Relaxed structures from a DFT study of these cases:
- a layer of atomic H on the Si-terminated NiSi2(111) surface; 9.8 H atoms/nm²
- subsurface interstitial H under the Si-terminated NiSi2(111) surface
- inward diffusion of H at the Si-terminated NiSi2(111) surface
- outward diffusion of H at the Si-terminated NiSi2(111) surface
- the transition state for diffusion of H into the Si-terminated NiSi2(111) surface

They can include metastable forms, forms that only their symmetry keeps from distorting, and reference structures, such as a clean host or a free molecule. Many lattices were held, and may come from another functional. Learned potentials proposed many of the starting structures, and made any amorphous part.

A slab (5 H, 16 Ni and 32 Si atoms), relaxed in rev-vdW-DF2 with the first 16 atoms held:
53
Lattice="7.6835 0 0 -3.8417 6.6541 0 0 0 24.5" pbc="T T F"
Si 0 2.218 5.5
Si 3.842 2.218 5.5
Si -1.921 5.545 5.5
Si 1.921 5.545 5.5
Ni 1.921 1.109 6.284
Ni 5.763 1.109 6.284
Ni 0 4.436 6.284
Ni 3.842 4.436 6.284
Si 0 0 7.068
Si 3.842 0 7.068
Si -1.921 3.327 7.068
Si 1.921 3.327 7.068
Si 1.921 1.109 8.637
Si 5.763 1.109 8.637
Si 0 4.436 8.637
Si 3.842 4.436 8.637
Ni 0 0.006 9.449
Ni 3.842 0 9.414
Ni -1.919 3.323 9.416
Ni 1.919 3.323 9.416
Si 0 2.229 10.221
Si 3.842 2.218 10.177
Si -1.915 5.54 10.192
Si 1.915 5.54 10.192
Si 0 0.017 11.8
Si -1.918 3.327 11.774
Si 1.918 3.327 11.774
Si 0 6.653 11.769
Ni 3.841 2.218 12.509
Ni -1.912 5.54 12.527
Ni 1.912 5.54 12.527
Ni 0 2.253 12.594
Si 3.841 4.438 13.237
Si 1.926 1.106 13.261
Si 5.757 1.106 13.262
Si 0 4.461 13.369
Si 3.841 2.207 14.934
Si -1.935 5.544 14.94
Si 1.933 5.544 14.94
Si -0.001 2.236 15.032
Ni 1.93 1.086 15.513
Ni 5.751 1.086 15.513
Ni 3.841 4.423 15.484
Ni -0.001 4.485 15.686
Si 3.841 6.637 16.33
Si 1.963 3.292 16.372
Si 5.718 3.293 16.373
Si 3.84 0.081 16.474
H -0.001 4.999 17.139
H 3.841 6.618 17.834
H 3.84 0.392 17.949
H 1.993 3.271 17.876
H 5.689 3.27 17.876

A slab (5 H, 16 Ni and 32 Si atoms), relaxed in rev-vdW-DF2 with the first 16 atoms held:
53
Lattice="7.6835 0 0 -3.8417 6.6541 0 0 0 24.5" pbc="T T F"
Si 0 2.218 5.5
Si 3.842 2.218 5.5
Si -1.921 5.545 5.5
Si 1.921 5.545 5.5
Ni 1.921 1.109 6.284
Ni 5.763 1.109 6.284
Ni 0 4.436 6.284
Ni 3.842 4.436 6.284
Si 0 0 7.068
Si 3.842 0 7.068
Si -1.921 3.327 7.068
Si 1.921 3.327 7.068
Si 1.921 1.109 8.637
Si 5.763 1.109 8.637
Si 0 4.436 8.637
Si 3.842 4.436 8.637
Ni 3.843 0 9.45
Ni 7.682 0 9.415
Ni -1.921 3.326 9.415
Ni 1.921 3.328 9.415
Si 0 2.218 10.176
Si 3.841 2.227 10.201
Si -1.929 5.541 10.198
Si 1.929 5.54 10.205
Si 3.845 0 11.8
Si -1.922 3.328 11.77
Si 1.922 3.328 11.772
Si 3.841 6.653 11.771
Ni 0 2.218 12.51
Ni 3.842 2.238 12.549
Ni -1.935 5.537 12.54
Ni 1.94 5.535 12.558
Si 1.92 1.11 13.246
Si -0.001 4.434 13.249
Si 5.765 1.112 13.253
Si 3.847 4.437 13.367
Si -0.005 2.217 14.938
Si 3.838 2.216 14.97
Si -1.919 5.548 14.959
Si 1.923 5.542 14.984
Ni 1.915 1.109 15.494
Ni 5.758 1.111 15.502
Ni -0.006 4.434 15.497
Ni 3.853 4.434 15.691
Si -0.006 6.653 16.325
Si -0.003 0.053 16.388
Si -1.875 3.299 16.399
Si 1.874 3.301 16.381
H 3.942 4.398 17.189
H 3.831 0 17.828
H -0.009 0.159 17.888
H -1.753 3.226 17.896
H 1.797 3.259 17.882

A slab (5 H, 16 Ni and 32 Si atoms), relaxed in rev-vdW-DF2 with the first 16 atoms held:
53
Lattice="7.6835 0 0 -3.8417 6.6541 0 0 0 24.5" pbc="T T F"
Si 0 2.218 5.5
Si 3.842 2.218 5.5
Si -1.921 5.545 5.5
Si 1.921 5.545 5.5
Ni 1.921 1.109 6.284
Ni 5.763 1.109 6.284
Ni 0 4.436 6.284
Ni 3.842 4.436 6.284
Si 0 0 7.068
Si 3.842 0 7.068
Si -1.921 3.327 7.068
Si 1.921 3.327 7.068
Si 1.921 1.109 8.637
Si 5.763 1.109 8.637
Si 0 4.436 8.637
Si 3.842 4.436 8.637
Ni 0 0.005 9.415
Ni 3.842 0 9.402
Ni -1.913 3.321 9.441
Ni 1.913 3.321 9.441
Si 3.842 2.211 10.207
Si -1.92 5.551 10.188
Si 1.92 5.551 10.188
Si 0 2.21 10.251
Si 0 0.017 11.771
Si 3.842 0.002 11.752
Si -1.91 3.32 11.799
Si 1.91 3.32 11.799
Ni -1.923 5.563 12.512
Ni 1.923 5.563 12.512
Ni 3.842 2.201 12.55
Ni 0 2.203 12.663
Si 3.842 4.436 13.235
Si 0 4.46 13.296
Si 1.937 1.095 13.351
Si 5.746 1.095 13.351
Si 3.842 2.179 14.928
Si -1.94 5.522 14.885
Si 1.94 5.522 14.885
Si 0 2.211 15.093
Ni 3.842 4.394 15.481
Ni 0 4.484 15.568
Ni 1.955 1.075 15.672
Ni 5.728 1.075 15.672
Si -1.928 3.369 16.375
Si 1.928 3.368 16.375
Si 3.842 6.577 16.364
Si 0 6.545 16.457
H 2.603 0.685 17.182
H 5.08 0.685 17.182
H -1.891 3.31 17.877
H 1.89 3.31 17.877
H 3.842 6.618 17.867

A slab (5 H, 16 Ni and 32 Si atoms), relaxed in rev-vdW-DF2 with the first 16 atoms held:
53
Lattice="7.6835 0 0 -3.8417 6.6541 0 0 0 24.5" pbc="T T F"
Si 0 2.218 5.5
Si 3.842 2.218 5.5
Si -1.921 5.545 5.5
Si 1.921 5.545 5.5
Ni 1.921 1.109 6.284
Ni 5.763 1.109 6.284
Ni 0 4.436 6.284
Ni 3.842 4.436 6.284
Si 0 0 7.068
Si 3.842 0 7.068
Si -1.921 3.327 7.068
Si 1.921 3.327 7.068
Si 1.921 1.109 8.637
Si 5.763 1.109 8.637
Si 0 4.436 8.637
Si 3.842 4.436 8.637
Ni 1.921 3.33 9.423
Ni 5.763 3.324 9.42
Ni 0.006 6.651 9.426
Ni 3.836 6.651 9.426
Si -0.002 2.217 10.195
Si 3.844 2.217 10.194
Si -1.921 5.545 10.165
Si 1.921 5.542 10.211
Si 3.86 0.003 11.788
Si 7.665 0.004 11.788
Si -1.921 3.357 11.788
Si 1.921 3.374 11.777
Ni -0.018 2.238 12.531
Ni 3.86 2.237 12.531
Ni -1.921 5.585 12.456
Ni 1.921 5.539 12.573
Si 1.921 1.215 13.154
Si 5.763 1.097 13.275
Si -0.038 4.434 13.335
Si 3.879 4.434 13.335
H -1.922 6.463 14.172
Si 0.002 2.045 14.978
Si 3.839 2.045 14.978
Si 1.921 5.371 15.026
Si -1.921 5.221 15.435
Ni 1.921 0.874 15.462
Ni 5.762 0.943 15.521
Ni 0.036 4.221 15.601
Ni 3.806 4.222 15.6
Si 1.921 3.086 16.411
Si 0.048 6.493 16.419
Si 3.793 6.493 16.419
Si 5.763 3.03 16.531
H 1.921 2.946 17.911
H 0.019 6.604 17.919
H 3.822 6.604 17.919
H 5.763 3.029 18.036

A slab (5 H, 16 Ni and 32 Si atoms), relaxed in rev-vdW-DF2 with the first 16 atoms held:
53
Lattice="7.6835 0 0 -3.8417 6.6541 0 0 0 24.5" pbc="T T F"
Si 0 2.218 5.5
Si 3.842 2.218 5.5
Si -1.921 5.545 5.5
Si 1.921 5.545 5.5
Ni 1.921 1.109 6.284
Ni 5.763 1.109 6.284
Ni 0 4.436 6.284
Ni 3.842 4.436 6.284
Si 0 0 7.068
Si 3.842 0 7.068
Si -1.921 3.327 7.068
Si 1.921 3.327 7.068
Si 1.921 1.109 8.637
Si 5.763 1.109 8.637
Si 0 4.436 8.637
Si 3.842 4.436 8.637
Ni 0.002 0.001 9.403
Ni 3.84 0.001 9.403
Ni -1.921 3.327 9.435
Ni 1.921 3.325 9.403
Si -0.01 2.224 10.195
Si 3.852 2.224 10.195
Si -1.921 5.534 10.194
Si 1.921 5.545 10.17
Si 0 -0.001 11.759
Si 3.842 -0.001 11.759
Si 1.921 3.327 11.759
Si -1.921 3.327 12.135
Ni 0.06 2.183 12.505
Ni 3.782 2.183 12.505
Ni 1.921 5.545 12.492
Ni -1.921 5.614 12.505
Si 1.921 1.109 13.309
Si 5.763 1.099 13.273
Si 0.009 4.441 13.273
Si 3.833 4.441 13.273
H -1.921 3.326 13.792
Si 0.004 2.215 14.988
Si 3.837 2.214 14.988
Si -1.921 5.548 14.988
Si 1.921 5.544 14.971
Ni 5.762 1.095 15.517
Ni 0.012 4.442 15.517
Ni 3.83 4.442 15.517
Ni 1.92 1.108 15.563
Si -1.921 3.326 16.348
Si 1.92 3.333 16.395
Si 0.006 6.649 16.395
Si 3.835 6.649 16.395
H -1.92 3.327 17.856
H 1.922 3.351 17.901
H 0.024 6.639 17.901
H 3.821 6.639 17.901

A slab (5 H, 16 Ni and 32 Si atoms), relaxed in rev-vdW-DF2 with the first 16 atoms held:
53
Lattice="7.6835 0 0 -3.8417 6.6541 0 0 0 24.5" pbc="T T F"
Si 0 2.218 5.5
Si 3.842 2.218 5.5
Si -1.921 5.545 5.5
Si 1.921 5.545 5.5
Ni 1.921 1.109 6.284
Ni 5.763 1.109 6.284
Ni 0 4.436 6.284
Ni 3.842 4.436 6.284
Si 0 0 7.068
Si 3.842 0 7.068
Si -1.921 3.327 7.068
Si 1.921 3.327 7.068
Si 1.921 1.109 8.637
Si 5.763 1.109 8.637
Si 0 4.436 8.637
Si 3.842 4.436 8.637
Ni -0.002 0.01 9.427
Ni -1.913 3.317 9.421
Ni 1.931 3.339 9.446
Ni -0.011 6.649 9.403
Si 0.016 2.229 10.207
Si 3.853 2.211 10.206
Si -1.969 5.514 10.181
Si 1.927 5.561 10.222
Si -0.137 6.483 11.681
Si -0.004 0.04 11.8
Si -1.895 3.33 11.805
Si 1.995 3.335 11.812
Ni 0.075 2.292 12.54
H 4.724 0.798 12.611
Ni 3.89 2.163 12.563
Ni -1.992 5.532 12.574
Ni 1.95 5.546 12.572
Si 1.935 1.113 13.321
Si 3.84 4.392 13.328
Si 0.012 4.48 13.328
Si 6.057 1.167 13.506
Si -1.85 5.589 15.047
Si 0.11 2.28 15.13
Si 3.938 2.268 15.082
Si 1.992 5.613 15.067
Ni 2.017 1.148 15.578
Ni 0.074 4.497 15.578
Ni 3.908 4.491 15.574
Ni 5.861 1.177 15.689
Si 2.009 3.383 16.446
Si 0.102 0.03 16.489
Si 3.92 0.046 16.475
Si -1.851 3.414 16.488
H 3.87 0.008 17.98
H 1.977 3.363 17.95
H -1.862 3.504 17.992
H -3.656 6.627 17.991

A slab (5 H, 16 Ni and 32 Si atoms), relaxed in rev-vdW-DF2 with the first 16 atoms held:
53
Lattice="7.6835 0 0 -3.8417 6.6541 0 0 0 24.5" pbc="T T F"
Si 0 2.218 5.5
Si 3.842 2.218 5.5
Si -1.921 5.545 5.5
Si 1.921 5.545 5.5
Ni 1.921 1.109 6.284
Ni 5.763 1.109 6.284
Ni 0 4.436 6.284
Ni 3.842 4.436 6.284
Si 0 0 7.068
Si 3.842 0 7.068
Si -1.921 3.327 7.068
Si 1.921 3.327 7.068
Si 1.921 1.109 8.637
Si 5.763 1.109 8.637
Si 0 4.436 8.637
Si 3.842 4.436 8.637
Ni 0.033 0.008 9.433
Ni 3.809 0.008 9.433
Ni 1.921 3.318 9.421
Ni 5.762 3.303 9.447
Si 1.921 5.672 10.037
Si 0.006 2.199 10.23
Si 3.835 2.199 10.23
Si -1.921 5.503 10.215
H 1.921 4.455 11.159
Si 5.763 3.177 11.824
Si -0.003 6.504 11.806
Si 3.845 6.504 11.806
Si 1.921 2.962 11.917
Ni 1.921 5.351 12.528
Ni -0.026 2.034 12.605
Ni 3.869 2.033 12.605
Ni -1.921 5.386 12.558
Si 5.763 0.904 13.323
Si -0.013 4.271 13.327
Si 3.855 4.271 13.327
Si 1.921 0.892 13.37
Si 1.921 5.371 15.03
Si 0.004 2.042 15.072
Si 3.839 2.042 15.072
Si -1.921 5.367 15.058
Ni 1.921 0.928 15.6
Ni 5.763 0.928 15.569
Ni 0.005 4.266 15.573
Ni 3.837 4.266 15.573
Si 5.763 3.15 16.432
Si 1.921 3.159 16.446
Si 0.007 6.475 16.453
Si 3.836 6.475 16.454
H 5.762 3.139 17.936
H 1.921 3.142 17.952
H 0.01 6.483 17.959
H 3.832 6.482 17.96

A slab (5 H, 16 Ni and 32 Si atoms), relaxed in rev-vdW-DF2 with the first 16 atoms held:
53
Lattice="7.6835 0 0 -3.8417 6.6541 0 0 0 24.5" pbc="T T F"
Si 0 2.218 5.5
Si 3.842 2.218 5.5
Si -1.921 5.545 5.5
Si 1.921 5.545 5.5
Ni 1.921 1.109 6.284
Ni 5.763 1.109 6.284
Ni 0 4.436 6.284
Ni 3.842 4.436 6.284
Si 0 0 7.068
Si 3.842 0 7.068
Si -1.921 3.327 7.068
Si 1.921 3.327 7.068
Si 1.921 1.109 8.637
Si 5.763 1.109 8.637
Si 0 4.436 8.637
Si 3.842 4.436 8.637
Ni -1.921 3.34 9.412
Ni 1.921 3.327 9.397
Ni -3.83 6.647 9.412
Ni -0.011 6.647 9.412
Si -0.009 2.213 10.193
Si 3.85 2.213 10.193
Si -1.921 5.545 10.199
Si 1.921 5.555 10.193
H 5.764 1.111 11.18
Si 1.921 3.327 11.739
Si -1.921 3.359 11.767
Si -3.815 6.639 11.767
Si -0.027 6.639 11.767
Ni 0.059 2.253 12.536
Ni 3.783 2.252 12.536
Ni 1.921 5.477 12.536
Ni -1.921 5.546 12.555
Si 5.763 1.109 12.897
Si 1.921 1.11 13.274
Si 0.001 4.436 13.274
Si 3.841 4.436 13.274
Si 0.029 2.235 14.939
Si 3.811 2.235 14.939
Si 1.92 5.51 14.939
Si -1.921 5.545 15.003
Ni 5.762 1.109 15.253
Ni 1.92 1.108 15.525
Ni 0 4.436 15.526
Ni 3.841 4.436 15.526
Si 3.886 0.026 16.284
Si 7.637 0.026 16.285
Si 5.762 3.274 16.284
Si 1.921 3.326 16.38
H 4.054 0.123 17.777
H 7.47 0.123 17.777
H 5.762 3.08 17.776
H 1.921 3.326 17.884

A slab (5 H, 16 Ni and 32 Si atoms), relaxed in rev-vdW-DF2 with the first 16 atoms held:
53
Lattice="7.6835 0 0 -3.8417 6.6541 0 0 0 24.5" pbc="T T F"
Si 0 2.218 5.5
Si 3.842 2.218 5.5
Si -1.921 5.545 5.5
Si 1.921 5.545 5.5
Ni 1.921 1.109 6.284
Ni 5.763 1.109 6.284
Ni 0 4.436 6.284
Ni 3.842 4.436 6.284
Si 0 0 7.068
Si 3.842 0 7.068
Si -1.921 3.327 7.068
Si 1.921 3.327 7.068
Si 1.921 1.109 8.637
Si 5.763 1.109 8.637
Si 0 4.436 8.637
Si 3.842 4.436 8.637
Ni 0 0.032 9.42
Ni 1.991 3.305 9.391
Ni 5.692 3.305 9.391
Ni 0 6.624 9.412
Si 3.842 2.163 10.195
Si -1.937 5.53 10.184
Si 1.937 5.53 10.184
Si 0 2.482 10.289
H 0 4.143 10.811
Si 1.934 3.256 11.791
Si 5.75 3.256 11.791
Si 0 6.561 11.769
Si 3.842 6.605 11.768
Ni 3.842 2.128 12.539
Ni -1.927 5.47 12.53
Ni 1.927 5.47 12.53
Ni 0 2.117 12.604
Si 0 4.365 13.24
Si 1.928 1.023 13.276
Si 5.756 1.023 13.275
Si 3.842 4.364 13.264
Si 0.001 2.158 15.02
Si 3.843 2.161 14.995
Si -1.919 5.49 14.979
Si 1.922 5.49 14.979
Ni 1.926 1.048 15.528
Ni 5.76 1.048 15.528
Ni 0.001 4.384 15.502
Ni 3.843 4.38 15.514
Si 1.922 3.274 16.376
Si 5.763 3.274 16.376
Si 0.001 6.59 16.383
Si 3.843 6.589 16.385
H 1.897 3.272 17.88
H 5.788 3.272 17.88
H 0.001 6.57 17.889
H 3.842 6.602 17.89

A slab (5 H, 16 Ni and 32 Si atoms), relaxed in rev-vdW-DF2 with the first 16 atoms held:
53
Lattice="7.6835 0 0 -3.8417 6.6541 0 0 0 24.5" pbc="T T F"
Si 0 2.218 5.5
Si 3.842 2.218 5.5
Si -1.921 5.545 5.5
Si 1.921 5.545 5.5
Ni 1.921 1.109 6.284
Ni 5.763 1.109 6.284
Ni 0 4.436 6.284
Ni 3.842 4.436 6.284
Si 0 0 7.068
Si 3.842 0 7.068
Si -1.921 3.327 7.068
Si 1.921 3.327 7.068
Si 1.921 1.109 8.637
Si 5.763 1.109 8.637
Si 0 4.436 8.637
Si 3.842 4.436 8.637
Ni -1.921 3.334 9.449
Ni 1.92 3.328 9.414
Ni -3.84 6.65 9.415
Ni -0.003 6.649 9.417
Si 0.006 2.211 10.192
Si 3.835 2.213 10.191
Si 1.921 5.545 10.177
Si -1.922 5.557 10.223
Si 0.003 0.002 11.774
Si 3.838 0.001 11.775
Si -1.921 3.35 11.8
Si 1.92 3.327 11.769
Ni 0.007 2.215 12.525
Ni 3.834 2.215 12.524
Ni 1.921 5.546 12.509
Ni -1.922 5.586 12.601
Si 5.762 1.112 13.234
Si 0.005 4.435 13.262
Si 3.834 4.435 13.263
Si 1.922 1.141 13.373
Si -0.013 2.223 14.939
Si 3.856 2.222 14.935
Si 1.92 5.539 14.932
Si -1.924 5.57 15.038
Ni 5.762 1.1 15.482
Ni 0.009 4.418 15.513
Ni 3.827 4.417 15.517
Ni 1.922 1.17 15.687
Si 5.761 3.312 16.333
Si 0.042 6.621 16.37
Si 3.797 6.625 16.371
Si 1.916 3.421 16.488
H 1.929 1.72 17.135
H 5.775 3.286 17.837
H 0.061 6.604 17.873
H 3.776 6.608 17.875
H 1.901 3.753 17.959

A slab (5 H, 16 Ni and 32 Si atoms), relaxed in rev-vdW-DF2 with the first 16 atoms held:
53
Lattice="7.6835 0 0 -3.8417 6.6541 0 0 0 24.5" pbc="T T F"
Si 0 2.218 5.5
Si 3.842 2.218 5.5
Si -1.921 5.545 5.5
Si 1.921 5.545 5.5
Ni 1.921 1.109 6.284
Ni 5.763 1.109 6.284
Ni 0 4.436 6.284
Ni 3.842 4.436 6.284
Si 0 0 7.068
Si 3.842 0 7.068
Si -1.921 3.327 7.068
Si 1.921 3.327 7.068
Si 1.921 1.109 8.637
Si 5.763 1.109 8.637
Si 0 4.436 8.637
Si 3.842 4.436 8.637
Ni 3.841 -0.001 9.433
Ni -1.924 3.331 9.426
Ni 1.914 3.323 9.412
Ni -3.839 6.65 9.426
Si -0.004 2.215 10.19
Si 3.833 2.222 10.185
Si -1.92 5.546 10.207
Si 1.92 5.536 10.186
Si 3.853 0.006 11.79
Si 1.931 3.33 11.768
Si -1.911 3.356 11.782
Si -3.811 6.645 11.782
Ni 0.03 2.233 12.522
Ni 3.85 2.252 12.513
Ni 1.953 5.531 12.515
Ni -1.893 5.56 12.567
Si 5.79 1.121 13.169
Si 1.924 1.123 13.293
Si 0.013 4.429 13.292
Si 3.845 4.436 13.291
H 4.519 0.402 14.422
Si -0.219 2.089 14.972
Si 3.592 2.195 15.029
Si 1.783 5.337 15.024
Si -2.043 5.47 15.03
Ni 5.467 0.934 15.439
Ni 1.713 1.037 15.559
Ni -0.161 4.289 15.557
Ni 3.734 4.369 15.553
Si 1.767 3.236 16.445
Si 5.598 3.177 16.365
Si 3.631 6.58 16.366
Si -0.238 6.515 16.495
H 7.374 0.01 17.865
H 5.628 3.051 17.864
H 1.883 3.308 17.944
H -0.252 6.502 18.004

A slab (5 H, 16 Ni and 32 Si atoms), relaxed in rev-vdW-DF2 with the first 16 atoms held:
53
Lattice="7.6835 0 0 -3.8417 6.6541 0 0 0 24.5" pbc="T T F"
Si 0 2.218 5.5
Si 3.842 2.218 5.5
Si -1.921 5.545 5.5
Si 1.921 5.545 5.5
Ni 1.921 1.109 6.284
Ni 5.763 1.109 6.284
Ni 0 4.436 6.284
Ni 3.842 4.436 6.284
Si 0 0 7.068
Si 3.842 0 7.068
Si -1.921 3.327 7.068
Si 1.921 3.327 7.068
Si 1.921 1.109 8.637
Si 5.763 1.109 8.637
Si 0 4.436 8.637
Si 3.842 4.436 8.637
Ni 0.003 0.003 9.415
Ni -1.916 3.327 9.417
Ni 1.913 3.323 9.45
Ni 0 6.653 9.416
Si -0.012 2.211 10.222
Si 3.849 2.215 10.189
Si -1.922 5.545 10.178
Si 1.924 5.553 10.19
Si 0 0.003 11.773
Si 3.843 0.002 11.77
Si -1.92 3.325 11.774
Si 1.901 3.318 11.799
Ni 3.847 2.215 12.521
Ni -1.919 5.546 12.51
Ni 1.923 5.555 12.523
Ni -0.036 2.197 12.599
Si 3.841 4.435 13.232
Si 1.926 1.105 13.261
Si 0.001 4.442 13.259
Si 5.733 1.094 13.372
Si 3.825 2.227 14.933
Si -1.922 5.549 14.937
Si 1.918 5.53 14.939
Si -0.025 2.205 15.034
Ni 1.938 1.109 15.513
Ni 3.844 4.438 15.481
Ni 0.005 4.455 15.51
Ni 5.703 1.079 15.686
Si 1.927 3.335 16.332
Si -1.917 3.377 16.366
Si -3.801 6.633 16.369
Si -0.085 6.612 16.481
H 5.221 0.831 17.133
H 1.959 3.355 17.835
H -1.908 3.419 17.869
H -3.771 6.623 17.872
H -0.357 6.425 17.951

A slab (5 H, 16 Ni and 32 Si atoms), relaxed in rev-vdW-DF2 with the first 16 atoms held:
53
Lattice="7.6835 0 0 -3.8417 6.6541 0 0 0 24.5" pbc="T T F"
Si 0 2.218 5.5
Si 3.842 2.218 5.5
Si -1.921 5.545 5.5
Si 1.921 5.545 5.5
Ni 1.921 1.109 6.284
Ni 5.763 1.109 6.284
Ni 0 4.436 6.284
Ni 3.842 4.436 6.284
Si 0 0 7.068
Si 3.842 0 7.068
Si -1.921 3.327 7.068
Si 1.921 3.327 7.068
Si 1.921 1.109 8.637
Si 5.763 1.109 8.637
Si 0 4.436 8.637
Si 3.842 4.436 8.637
Ni -1.922 3.333 9.427
Ni 1.92 3.328 9.421
Ni -3.84 6.653 9.422
Ni -0.006 6.652 9.427
Si -0.001 2.221 10.193
Si 3.841 2.219 10.169
Si -1.923 5.546 10.21
Si 1.918 5.544 10.193
Si -1.911 3.34 11.789
Si 1.944 3.314 11.788
Si -3.801 6.631 11.774
Si -0.007 6.638 11.789
Ni 0.025 2.224 12.528
Ni 3.872 2.2 12.466
Ni 1.928 5.521 12.529
Ni -1.925 5.547 12.571
Si 5.857 1.055 13.153
Si 1.933 1.14 13.332
Si -0.01 4.442 13.276
Si 3.821 4.41 13.332
H 4.639 1.757 14.169
Si -0.153 2.306 14.976
Si -2.074 5.634 15.026
Si 1.769 5.634 14.976
Si 3.562 2.38 15.422
Ni 5.559 1.227 15.461
Ni -0.147 4.522 15.521
Ni 1.717 1.189 15.598
Ni 3.671 4.574 15.598
Si 3.677 0.042 16.419
Si 7.474 0.121 16.408
Si 5.644 3.45 16.419
Si 1.664 3.476 16.524
H 3.784 0.018 17.919
H 7.361 0.186 17.909
H 5.718 3.369 17.919
H 1.671 3.472 18.03
